Relaxed crystal structures

GaNbO4 (I41md), relaxed in r2SCAN:
{"group": "I4_1md", "cell": {"a": 6.567, "c": 6.048}, "sites": [["Ga", "4a", 0, 0, 0], ["Nb", "4a", 0, 0, 0.5099], ["O", "8b", 0, 0.2994, -0.0092], ["O", "8b", 0, 0.3044, 0.4954]]}

GaNbO4 (P-421m), relaxed in r2SCAN:
{"group": "P-42_1m", "cell": {"a": 4.637, "c": 6.056}, "sites": [["Ga", "2c", 0, 0.5, 0.1297], ["Nb", "2c", 0, 0.5, 0.6439], ["O", "4e", 0.2991, 0.7991, 0.1265], ["O", "4e", 0.3042, 0.8042, 0.622]]}

AlNbO4 (P-421m), relaxed in r2SCAN:
{"group": "P-42_1m", "cell": {"a": 4.573, "c": 5.919}, "sites": [["Al", "2c", 0, 0.5, 0.1276], ["Nb", "2c", 0, 0.5, 0.6464], ["O", "4e", 0.2983, 0.7983, 0.1185], ["O", "4e", 0.3084, 0.8084, 0.6316]]}

Cs2NbOBr5 (I4mm), relaxed in r2SCAN:
{"group": "I4mm", "cell": {"a": 7.512, "c": 11.175}, "sites": [["Cs", "4b", 0, 0.5, 0.245], ["Nb", "2a", 0, 0, 0.0154], ["O", "2a", 0, 0, 0.1685], ["Br", "2a", 0, 0, 0.7608], ["Br", "8c", 0.2425, 0.2425, -0.0051]]}

Rb2NbOBr5 (I4mm), relaxed in r2SCAN:
{"group": "I4mm", "cell": {"a": 7.392, "c": 10.746}, "sites": [["Rb", "4b", 0, 0.5, 0.245], ["Nb", "2a", 0, 0, 0.0172], ["O", "2a", 0, 0, 0.1766], ["Br", "2a", 0, 0, 0.7545], ["Br", "8c", 0.2461, 0.2461, -0.005]]}

Cs2NbSBr5 (I4mm), relaxed in HSE06:
{"group": "I4mm", "cell": {"a": 7.671, "c": 11.244}, "sites": [["Cs", "4b", 0, 0.5, 0.245], ["Nb", "2a", 0, 0, 0.0191], ["S", "2a", 0, 0, 0.2118], ["Br", "2a", 0, 0, 0.7706], ["Br", "8c", 0.2358, 0.2358, -0.0056]]}

Cs2NbSeCl5 (I4mm), relaxed in HSE06:
{"group": "I4mm", "cell": {"a": 7.517, "c": 10.703}, "sites": [["Cs", "4b", 0, 0.5, 0.245], ["Nb", "2a", 0, 0, 0.0165], ["Se", "2a", 0, 0, 0.2328], ["Cl", "2a", 0, 0, 0.7752], ["Cl", "8c", 0.2257, 0.2257, -0.0068]]}

Cs2NbSBr5 (I4mm), relaxed in r2SCAN:
{"group": "I4mm", "cell": {"a": 7.567, "c": 11.077}, "sites": [["Cs", "4b", 0, 0.5, 0.245], ["Nb", "2a", 0, 0, 0.0192], ["S", "2a", 0, 0, 0.2164], ["Br", "2a", 0, 0, 0.7652], ["Br", "8c", 0.24, 0.24, -0.0061]]}

Cs2NbOBr5 (P4/nmm), relaxed in r2SCAN:
{"group": "P4/nmm", "origin": 1, "cell": {"a": 7.533, "c": 11.063}, "sites": [["Cs", "2a", 0, 0, 0], ["Cs", "2b", 0, 0, 0.5], ["Nb", "2c", 0, 0.5, 0.2817], ["O", "2c", 0, 0.5, 0.4363], ["Br", "2c", 0, 0.5, 0.0244], ["Br", "8j", 0.2422, 0.7422, 0.2616]]}

Cs2NbOBr5 (Cmcm), relaxed in r2SCAN:
{"group": "Cmcm", "cell": {"a": 7.551, "b": 17.538, "c": 9.324}, "sites": [["Cs", "4c", 0, 0.4671, 0.25], ["Cs", "4c", 0, 0.7758, 0.25], ["Nb", "4c", 0, 0.1004, 0.25], ["O", "4c", 0, 0.0035, 0.25], ["Br", "4c", 0, 0.2651, 0.25], ["Br", "16h", 0.2414, 0.1165, 0.4449]]}
